Relaxed crystal structures

Li2AlHO2 (P-3m1), relaxed in r2SCAN:
{"group": "P-3m1", "cell": {"a": 2.799, "c": 7.052}, "sites": [["Al", "1a", 0, 0, 0], ["O", "2d", "1/3", "2/3", 0.1437], ["Li", "2d", "2/3", "1/3", 0.3347], ["H", "1b", 0, 0, 0.5]]}

Li3CuAl2O4F2 (R-3m), relaxed in r2SCAN:
{"group": "R-3m", "cell": {"a": 2.818, "c": 44.952}, "sites": [["Cu", "3a", 0, 0, 0], ["Li", "3b", 0, 0, 0.5], ["Li", "6c", 0, 0, 0.1155], ["Al", "6c", 0, 0, 0.2704], ["O", "6c", 0, 0, 0.0415], ["O", "6c", 0, 0, 0.4189], ["F", "6c", 0, 0, 0.1923]]}

Li3CuAl2O4F2 (P63/mmc), relaxed in r2SCAN:
{"group": "P6_3/mmc", "cell": {"a": 2.818, "c": 29.955}, "sites": [["Cu", "2c", "1/3", "2/3", 0.25], ["Li", "2a", 0, 0, 0], ["Li", "4f", "1/3", "2/3", 0.0765], ["Al", "4f", "1/3", "2/3", 0.6556], ["O", "4f", "1/3", "2/3", 0.1878], ["O", "4e", 0, 0, 0.1216], ["F", "4f", "1/3", "2/3", 0.5384]]}

Li3CuAl2O4F2 (P-3m1), relaxed in r2SCAN:
{"group": "P-3m1", "cell": {"a": 2.847, "c": 15.584}, "sites": [["Cu", "1a", 0, 0, 0], ["O", "2c", 0, 0, 0.1195], ["Al", "2d", "2/3", "1/3", 0.1809], ["O", "2d", "1/3", "2/3", 0.2443], ["Li", "2d", "1/3", "2/3", 0.3562], ["F", "2d", "2/3", "1/3", 0.4264], ["Li", "1b", 0, 0, 0.5]]}
